Relaxed structures: SrHfO3/Sr0.5Pb0.5HfO3 on KTa0.75Nb0.25O3(001)

Each layer is strained to the substrate's lattice, and an alloy is one ordered cell. In a superlattice, the layers' middles were held while the interfaces relaxed.

Bulk SrHfO3, strained in its (001) plane, started from a⁻a⁻c⁺ tilts (SrHfO3), relaxed in r2SCAN:
{"group": "Pnma", "cell": {"a": 5.645, "b": 8.314, "c": 5.645}, "sites": [["Hf", "4a", 0, 0, 0], ["O", "4c", 0.0125, 0.25, 0.056], ["O", "8d", 0.2011, 0.0294, 0.7011], ["Sr", "4c", 0.0253, 0.75, 0.4972]]}

Bulk SrHfO3, strained in its (001) plane, started from a⁻a⁻c⁻ tilts (SrHfO3), relaxed in r2SCAN:
{"group": "C2/c", "cell": {"a": 10.092, "b": 5.645, "c": 5.645, "beta": 123.98}, "sites": [["Hf", "4d", 0.25, 0.25, 0.5], ["O", "4e", 0, 0.2567, 0.25], ["O", "8f", 0.2472, 0.0601, 0.1871], ["Sr", "4e", 0, 0.2517, 0.75]]}

A superlattice of the two layers (24 Hf, 72 O, 6 Pb and 18 Sr atoms), relaxed in r2SCAN:
120
Lattice="5.645 0 0 0 5.645 0 0 -0.1122 50.3285" pbc="T T T"
Hf 0.007 0.001 0
Hf 2.831 2.822 -0.004
O 3.902 1.07 0.083
Pb 0.074 2.853 2.084
O 2.673 2.853 2.103
O 0.117 5.561 2.103
Sr 2.809 5.639 2.111
O 4.544 1.706 4.089
Hf 2.824 2.809 4.204
O 3.888 4.562 4.155
Hf 5.642 5.627 4.206
O 1.746 1.06 4.258
O 1.099 3.905 4.311
O 5.519 0.005 6.308
O 2.984 2.775 6.307
Pb 5.578 2.777 6.306
Sr 2.829 5.625 6.308
O 1.1 1.688 8.319
O 1.75 4.536 8.333
Hf 2.822 2.788 8.411
Hf 0 5.61 8.411
O 3.895 1.039 8.489
O 4.545 3.887 8.503
Pb 0.066 2.779 10.514
O 2.659 2.779 10.514
O 0.133 5.601 10.514
Sr 2.809 5.601 10.514
O 4.545 1.671 12.524
O 3.895 4.519 12.538
Hf 2.822 2.77 12.616
Hf 0 5.593 12.616
O 1.75 1.021 12.694
O 1.1 3.869 12.708
O 2.986 2.761 14.719
Pb 5.579 2.761 14.719
Sr 2.836 5.584 14.719
O 5.512 5.584 14.719
O 1.104 1.653 16.75
O 1.752 4.505 16.731
Hf 2.823 2.757 16.822
Hf 0.001 5.577 16.821
O 3.898 1.008 16.912
O 4.55 3.85 16.89
Pb 0.068 2.785 18.924
O 2.666 2.799 18.923
O 0.122 5.497 18.923
Sr 2.814 5.562 18.925
O 4.542 1.637 20.902
Hf 2.819 2.736 21.025
O 3.896 4.486 20.991
Hf 0 5.562 21.023
O 1.754 0.985 21.057
O 1.101 3.84 21.154
O 5.534 0.004 23.126
O 2.965 2.67 23.125
Pb 5.572 2.686 23.15
Sr 2.828 5.556 23.115
O 1.742 4.473 25.139
O 1.08 1.637 25.25
Hf 2.812 2.724 25.229
Hf 5.634 5.545 25.226
O 3.888 0.975 25.315
O 4.556 3.806 25.287
Sr 0.002 2.727 27.332
O 2.75 2.773 27.317
O 0.07 5.505 27.318
Sr 2.795 5.532 27.317
O 1.742 0.973 29.428
O 4.559 1.641 29.359
Hf 2.814 2.723 29.41
O 3.89 4.47 29.39
Hf 5.641 5.54 29.409
O 1.063 3.79 29.466
O 2.872 2.711 31.5
Sr 5.624 2.71 31.502
Sr 2.827 5.545 31.499
O 5.599 5.56 31.5
O 3.895 0.97 33.615
O 1.072 1.648 33.567
Hf 2.822 2.72 33.591
O 4.573 3.792 33.615
O 1.75 4.471 33.567
Hf 0 5.543 33.591
Sr 0.01 2.719 35.683
O 2.784 2.719 35.683
O 0.038 5.541 35.683
Sr 2.813 5.541 35.683
O 1.75 0.967 37.799
O 4.573 1.646 37.752
Hf 2.822 2.718 37.775
O 1.072 3.79 37.799
O 3.895 4.468 37.752
Hf 0 5.54 37.775
O 2.861 2.716 39.868
Sr 5.635 2.716 39.868
Sr 2.832 5.539 39.868
O 5.607 5.539 39.868
O 1.074 1.643 41.935
O 1.754 4.468 41.927
O 3.899 0.968 41.993
Hf 2.823 2.717 41.96
O 4.573 3.788 41.983
Hf 0.003 5.537 41.96
Sr 0.02 2.723 44.049
O 2.766 2.727 44.052
O 0.056 5.517 44.052
Sr 2.815 5.537 44.053
O 4.579 1.643 46.084
Hf 2.829 2.712 46.143
O 3.9 4.462 46.118
Hf 0.002 5.538 46.145
O 1.752 0.966 46.17
O 1.083 3.792 46.197
Sr 2.844 -0.099 48.239
O 5.571 -0.082 48.236
O 2.902 2.67 48.236
Sr 5.639 2.708 48.223
O 1.755 4.456 50.245
O 1.091 1.623 50.253
O 4.565 3.794 50.317
